Relaxed structures from a DFT study of TaNF2 adsorbed on N-terminated ε-TaN(10-11)

They can include metastable forms and reference structures, such as a clean host or a free molecule. Learned potentials proposed many of the starting structures, and made any amorphous part.

A slab (F2N49Ta49), relaxed in rev-vdW-DF2 with the first 56 atoms held:
100
Lattice="10.7408 0 0 0 10.4199 0 0 0 25" pbc="T T F"
N 3.712 1.023 6
N 9.083 3.628 6
N 3.712 6.233 6
N 9.083 8.838 6
Ta 5.541 0 6.553
Ta 0.17 2.605 6.553
Ta 5.541 5.21 6.553
Ta 0.17 7.815 6.553
Ta 2.224 0 6.961
N 7.594 0.559 6.961
Ta 7.594 2.605 6.961
N 2.224 3.164 6.961
Ta 2.224 5.21 6.961
N 7.594 5.769 6.961
Ta 7.594 7.815 6.961
N 2.224 8.374 6.961
Ta 9.648 0 7.369
Ta 4.277 2.605 7.369
Ta 9.648 5.21 7.369
Ta 4.277 7.815 7.369
N 0.735 1.023 7.922
N 6.106 3.628 7.922
N 0.735 6.233 7.922
N 6.106 8.838 7.922
N 5.292 1.023 8.447
N 10.662 3.628 8.447
N 5.292 6.233 8.447
N 10.662 8.838 8.447
Ta 7.12 0 9
Ta 1.75 2.605 9
Ta 7.12 5.21 9
Ta 1.75 7.815 9
Ta 3.803 0 9.408
N 9.174 0.559 9.408
Ta 9.174 2.605 9.408
N 3.803 3.164 9.408
Ta 3.803 5.21 9.408
N 9.174 5.769 9.408
Ta 9.174 7.815 9.408
N 3.803 8.374 9.408
Ta 0.486 0 9.816
Ta 5.857 2.605 9.816
Ta 0.486 5.21 9.816
Ta 5.857 7.815 9.816
N 2.315 1.023 10.369
N 7.685 3.628 10.369
N 2.315 6.233 10.369
N 7.685 8.838 10.369
N 6.872 1.023 10.894
N 1.501 3.628 10.894
N 6.872 6.233 10.894
N 1.501 8.838 10.894
Ta 8.7 0 11.447
Ta 3.33 2.605 11.447
Ta 8.7 5.21 11.447
Ta 3.33 7.815 11.447
Ta 0.029 2.58 11.849
N 5.39 3.164 11.85
N 0.009 5.762 11.849
N 5.379 8.377 11.838
N 0.02 0.539 11.868
Ta 5.395 5.204 11.859
Ta 0.015 7.805 11.859
Ta 5.385 10.418 11.861
Ta 2.084 0.012 12.286
Ta 7.451 2.607 12.261
Ta 2.057 5.204 12.265
Ta 7.442 7.798 12.27
N 3.9 1.036 12.812
N 9.291 3.618 12.787
N 3.883 6.219 12.785
N 9.261 8.823 12.827
N 8.417 0.995 13.334
N 3.051 3.616 13.338
N 8.441 6.21 13.348
N 3.018 8.812 13.363
Ta 4.988 2.644 13.918
Ta 10.348 5.206 13.927
Ta 4.895 7.816 13.863
Ta 10.369 10.417 13.945
Ta 6.866 0.021 14.253
N 1.657 0.6 14.336
Ta 1.502 2.603 14.272
N 7.035 3.202 14.311
Ta 6.91 5.202 14.279
N 1.63 5.764 14.338
Ta 1.452 7.778 14.255
N 6.949 8.382 14.29
Ta 9.105 2.635 14.597
Ta 3.713 5.23 14.594
Ta 9.045 7.801 14.708
Ta 3.777 10.414 14.678
N 5.426 1.067 15.114
N 0.007 3.572 15.163
N 0.005 8.775 15.153
N 5.391 6.217 15.272
N 4.738 8.898 15.72
Ta 6.232 7.74 16.265
F 8.252 8.18 16.655
F 5.981 7.295 18.093

A slab (F2N49Ta49), relaxed in rev-vdW-DF2 with the first 56 atoms held:
100
Lattice="10.7408 0 0 0 10.4199 0 0 0 25" pbc="T T F"
N 3.712 1.023 6
N 9.083 3.628 6
N 3.712 6.233 6
N 9.083 8.838 6
Ta 5.541 0 6.553
Ta 0.17 2.605 6.553
Ta 5.541 5.21 6.553
Ta 0.17 7.815 6.553
Ta 2.224 0 6.961
N 7.594 0.559 6.961
Ta 7.594 2.605 6.961
N 2.224 3.164 6.961
Ta 2.224 5.21 6.961
N 7.594 5.769 6.961
Ta 7.594 7.815 6.961
N 2.224 8.374 6.961
Ta 9.648 0 7.369
Ta 4.277 2.605 7.369
Ta 9.648 5.21 7.369
Ta 4.277 7.815 7.369
N 0.735 1.023 7.922
N 6.106 3.628 7.922
N 0.735 6.233 7.922
N 6.106 8.838 7.922
N 5.292 1.023 8.447
N 10.662 3.628 8.447
N 5.292 6.233 8.447
N 10.662 8.838 8.447
Ta 7.12 0 9
Ta 1.75 2.605 9
Ta 7.12 5.21 9
Ta 1.75 7.815 9
Ta 3.803 0 9.408
N 9.174 0.559 9.408
Ta 9.174 2.605 9.408
N 3.803 3.164 9.408
Ta 3.803 5.21 9.408
N 9.174 5.769 9.408
Ta 9.174 7.815 9.408
N 3.803 8.374 9.408
Ta 0.486 0 9.816
Ta 5.857 2.605 9.816
Ta 0.486 5.21 9.816
Ta 5.857 7.815 9.816
N 2.315 1.023 10.369
N 7.685 3.628 10.369
N 2.315 6.233 10.369
N 7.685 8.838 10.369
N 6.872 1.023 10.894
N 1.501 3.628 10.894
N 6.872 6.233 10.894
N 1.501 8.838 10.894
Ta 8.7 0 11.447
Ta 3.33 2.605 11.447
Ta 8.7 5.21 11.447
Ta 3.33 7.815 11.447
N 0.009 0.552 11.849
N 5.379 3.167 11.839
Ta 0.029 7.79 11.849
N 5.39 8.375 11.85
Ta 0.015 2.595 11.86
Ta 5.385 5.208 11.861
N 0.02 5.749 11.868
Ta 5.395 10.414 11.859
Ta 7.442 2.588 12.27
Ta 2.084 5.223 12.286
Ta 7.451 7.817 12.261
Ta 2.057 10.413 12.265
N 3.883 1.009 12.785
N 9.261 3.613 12.828
N 3.899 6.247 12.812
N 9.291 8.828 12.787
N 8.441 1 13.348
N 8.417 6.205 13.334
N 3.051 8.826 13.337
N 3.018 3.602 13.363
Ta 4.894 2.607 13.864
Ta 10.369 5.207 13.946
Ta 4.987 7.855 13.918
Ta 10.347 10.416 13.927
N 1.629 0.554 14.338
Ta 1.453 2.567 14.255
N 6.948 3.172 14.29
Ta 6.866 5.232 14.254
N 1.656 5.81 14.336
Ta 1.502 7.814 14.272
N 7.035 8.412 14.311
Ta 6.91 10.412 14.279
Ta 3.713 0.02 14.594
Ta 9.105 7.845 14.597
Ta 9.044 2.592 14.71
Ta 3.777 5.205 14.678
N 5.425 6.277 15.114
N 0.005 3.565 15.154
N 0.007 8.781 15.163
N 5.391 1.007 15.272
N 4.737 3.689 15.72
Ta 6.23 2.531 16.266
F 8.248 2.979 16.656
F 5.971 2.09 18.094

A slab (F2N49Ta49), relaxed in rev-vdW-DF2 with the first 56 atoms held:
100
Lattice="10.7408 0 0 0 10.4199 0 0 0 25" pbc="T T F"
N 3.712 1.023 6
N 9.083 3.628 6
N 3.712 6.233 6
N 9.083 8.838 6
Ta 5.541 0 6.553
Ta 0.17 2.605 6.553
Ta 5.541 5.21 6.553
Ta 0.17 7.815 6.553
Ta 2.224 0 6.961
N 7.594 0.559 6.961
Ta 7.594 2.605 6.961
N 2.224 3.164 6.961
Ta 2.224 5.21 6.961
N 7.594 5.769 6.961
Ta 7.594 7.815 6.961
N 2.224 8.374 6.961
Ta 9.648 0 7.369
Ta 4.277 2.605 7.369
Ta 9.648 5.21 7.369
Ta 4.277 7.815 7.369
N 0.735 1.023 7.922
N 6.106 3.628 7.922
N 0.735 6.233 7.922
N 6.106 8.838 7.922
N 5.292 1.023 8.447
N 10.662 3.628 8.447
N 5.292 6.233 8.447
N 10.662 8.838 8.447
Ta 7.12 0 9
Ta 1.75 2.605 9
Ta 7.12 5.21 9
Ta 1.75 7.815 9
Ta 3.803 0 9.408
N 9.174 0.559 9.408
Ta 9.174 2.605 9.408
N 3.803 3.164 9.408
Ta 3.803 5.21 9.408
N 9.174 5.769 9.408
Ta 9.174 7.815 9.408
N 3.803 8.374 9.408
Ta 0.486 0 9.816
Ta 5.857 2.605 9.816
Ta 0.486 5.21 9.816
Ta 5.857 7.815 9.816
N 2.315 1.023 10.369
N 7.685 3.628 10.369
N 2.315 6.233 10.369
N 7.685 8.838 10.369
N 6.872 1.023 10.894
N 1.501 3.628 10.894
N 6.872 6.233 10.894
N 1.501 8.838 10.894
Ta 8.7 0 11.447
Ta 3.33 2.605 11.447
Ta 8.7 5.21 11.447
Ta 3.33 7.815 11.447
N 0.012 5.758 11.839
N 5.393 8.384 11.841
Ta 5.391 0.001 11.859
N 0.008 0.542 11.862
Ta 0.026 2.578 11.851
N 5.386 3.171 11.863
Ta 5.401 5.208 11.868
Ta 0.016 7.803 11.853
Ta 2.058 0.003 12.266
Ta 7.435 2.604 12.279
Ta 2.065 5.204 12.264
Ta 7.442 7.812 12.27
N 3.9 1.028 12.807
N 9.279 3.607 12.785
N 3.894 6.236 12.791
N 9.267 8.838 12.795
N 8.441 6.181 13.314
N 3.028 8.834 13.325
N 8.389 0.987 13.355
N 3.06 3.618 13.351
Ta 4.992 2.639 13.944
Ta 10.371 5.182 13.895
Ta 4.897 7.881 13.871
Ta 10.342 10.394 13.943
N 1.619 0.573 14.325
Ta 1.51 2.588 14.269
N 1.637 5.77 14.334
Ta 1.496 7.787 14.261
N 6.976 8.4 14.292
Ta 6.876 0.029 14.375
N 7.034 3.218 14.35
Ta 6.963 5.228 14.405
Ta 3.714 0.047 14.602
Ta 9.108 2.62 14.597
Ta 3.712 5.282 14.583
Ta 9.098 7.729 14.668
N 0.017 3.575 15.147
N 5.34 1.03 15.169
N 0.004 8.734 15.167
N 5.337 6.301 15.3
N 8.016 6.518 15.972
Ta 6.489 7.614 16.276
F 6.944 9.596 16.53
F 5.918 7.504 18.081

A slab (F2N49Ta49), relaxed in rev-vdW-DF2 with the first 56 atoms held:
100
Lattice="10.7408 0 0 0 10.4199 0 0 0 25" pbc="T T F"
N 3.712 1.023 6
N 9.083 3.628 6
N 3.712 6.233 6
N 9.083 8.838 6
Ta 5.541 0 6.553
Ta 0.17 2.605 6.553
Ta 5.541 5.21 6.553
Ta 0.17 7.815 6.553
Ta 2.224 0 6.961
N 7.594 0.559 6.961
Ta 7.594 2.605 6.961
N 2.224 3.164 6.961
Ta 2.224 5.21 6.961
N 7.594 5.769 6.961
Ta 7.594 7.815 6.961
N 2.224 8.374 6.961
Ta 9.648 0 7.369
Ta 4.277 2.605 7.369
Ta 9.648 5.21 7.369
Ta 4.277 7.815 7.369
N 0.735 1.023 7.922
N 6.106 3.628 7.922
N 0.735 6.233 7.922
N 6.106 8.838 7.922
N 5.292 1.023 8.447
N 10.662 3.628 8.447
N 5.292 6.233 8.447
N 10.662 8.838 8.447
Ta 7.12 0 9
Ta 1.75 2.605 9
Ta 7.12 5.21 9
Ta 1.75 7.815 9
Ta 3.803 0 9.408
N 9.174 0.559 9.408
Ta 9.174 2.605 9.408
N 3.803 3.164 9.408
Ta 3.803 5.21 9.408
N 9.174 5.769 9.408
Ta 9.174 7.815 9.408
N 3.803 8.374 9.408
Ta 0.486 0 9.816
Ta 5.857 2.605 9.816
Ta 0.486 5.21 9.816
Ta 5.857 7.815 9.816
N 2.315 1.023 10.369
N 7.685 3.628 10.369
N 2.315 6.233 10.369
N 7.685 8.838 10.369
N 6.872 1.023 10.894
N 1.501 3.628 10.894
N 6.872 6.233 10.894
N 1.501 8.838 10.894
Ta 8.7 0 11.447
Ta 3.33 2.605 11.447
Ta 8.7 5.21 11.447
Ta 3.33 7.815 11.447
N 0.019 0.575 11.808
Ta 5.387 5.204 11.847
Ta 0.008 2.606 11.86
N 5.386 3.163 11.858
N 0.01 5.75 11.867
Ta 0.028 7.791 11.855
N 5.382 8.377 11.861
Ta 5.394 10.415 11.853
Ta 7.445 2.615 12.272
Ta 2.061 5.203 12.267
Ta 7.437 7.817 12.271
Ta 2.079 10.414 12.257
N 3.917 1.024 12.794
N 9.247 3.631 12.818
N 3.896 6.232 12.793
N 9.284 8.814 12.803
N 8.437 0.991 13.318
N 3.03 3.602 13.345
N 3.032 8.8 13.344
N 8.423 6.221 13.369
Ta 10.378 10.383 13.847
Ta 4.983 2.626 13.947
Ta 10.339 5.168 13.946
Ta 4.963 7.856 13.933
N 1.653 0.585 14.294
Ta 1.468 2.59 14.271
N 6.973 3.229 14.284
Ta 6.841 5.228 14.257
N 1.613 5.783 14.322
Ta 1.478 7.799 14.286
N 6.983 8.434 14.302
Ta 6.946 0.039 14.411
Ta 3.745 0.043 14.602
Ta 3.713 5.254 14.594
Ta 8.993 2.477 14.72
Ta 9.028 7.849 14.653
N 5.336 1.015 15.183
N 10.695 3.511 15.16
N 5.355 6.202 15.154
N 0.041 8.837 15.254
N 8.177 1.113 16.027
Ta 9.535 10.271 16.431
F 8.611 8.444 16.677
F 0.174 0.706 17.403

A slab (F2N49Ta49), relaxed in rev-vdW-DF2 with the first 56 atoms held:
100
Lattice="10.7408 0 0 0 10.4199 0 0 0 25" pbc="T T F"
N 3.712 1.023 6
N 9.083 3.628 6
N 3.712 6.233 6
N 9.083 8.838 6
Ta 5.541 0 6.553
Ta 0.17 2.605 6.553
Ta 5.541 5.21 6.553
Ta 0.17 7.815 6.553
Ta 2.224 0 6.961
N 7.594 0.559 6.961
Ta 7.594 2.605 6.961
N 2.224 3.164 6.961
Ta 2.224 5.21 6.961
N 7.594 5.769 6.961
Ta 7.594 7.815 6.961
N 2.224 8.374 6.961
Ta 9.648 0 7.369
Ta 4.277 2.605 7.369
Ta 9.648 5.21 7.369
Ta 4.277 7.815 7.369
N 0.735 1.023 7.922
N 6.106 3.628 7.922
N 0.735 6.233 7.922
N 6.106 8.838 7.922
N 5.292 1.023 8.447
N 10.662 3.628 8.447
N 5.292 6.233 8.447
N 10.662 8.838 8.447
Ta 7.12 0 9
Ta 1.75 2.605 9
Ta 7.12 5.21 9
Ta 1.75 7.815 9
Ta 3.803 0 9.408
N 9.174 0.559 9.408
Ta 9.174 2.605 9.408
N 3.803 3.164 9.408
Ta 3.803 5.21 9.408
N 9.174 5.769 9.408
Ta 9.174 7.815 9.408
N 3.803 8.374 9.408
Ta 0.486 0 9.816
Ta 5.857 2.605 9.816
Ta 0.486 5.21 9.816
Ta 5.857 7.815 9.816
N 2.315 1.023 10.369
N 7.685 3.628 10.369
N 2.315 6.233 10.369
N 7.685 8.838 10.369
N 6.872 1.023 10.894
N 1.501 3.628 10.894
N 6.872 6.233 10.894
N 1.501 8.838 10.894
Ta 8.7 0 11.447
Ta 3.33 2.605 11.447
Ta 8.7 5.21 11.447
Ta 3.33 7.815 11.447
N 0.014 0.565 11.849
Ta 5.386 5.201 11.847
N 0.011 5.765 11.843
Ta 5.392 10.403 11.849
Ta 0.014 2.609 11.865
N 5.376 3.162 11.854
Ta 0.023 7.804 11.86
N 5.387 8.364 11.86
Ta 7.435 2.604 12.25
Ta 2.071 0.007 12.259
Ta 2.067 5.198 12.27
Ta 7.446 7.821 12.274
N 3.902 1.016 12.787
N 9.265 3.633 12.814
N 3.913 6.226 12.799
N 9.275 8.844 12.79
N 8.414 0.996 13.333
N 3.047 8.822 13.329
N 3.018 3.582 13.359
N 8.407 6.213 13.371
Ta 10.364 0.015 13.914
Ta 4.955 2.617 13.919
Ta 10.347 5.245 13.908
Ta 4.997 7.81 13.944
Ta 6.844 0.003 14.262
N 1.641 0.636 14.305
Ta 1.43 2.634 14.301
N 6.957 3.139 14.27
N 1.638 5.792 14.31
Ta 1.525 7.821 14.257
N 7.003 8.424 14.322
Ta 6.933 5.143 14.382
Ta 3.713 0.032 14.595
Ta 9.011 2.559 14.629
Ta 3.743 5.246 14.609
Ta 9.077 7.859 14.656
N 0.057 8.84 15.111
N 5.351 0.971 15.155
N 5.396 6.167 15.171
N 10.683 3.653 15.33
N 9.795 6.303 15.733
F 8.592 2.669 16.645
Ta 9.315 4.712 16.564
F 8.717 5.043 18.333
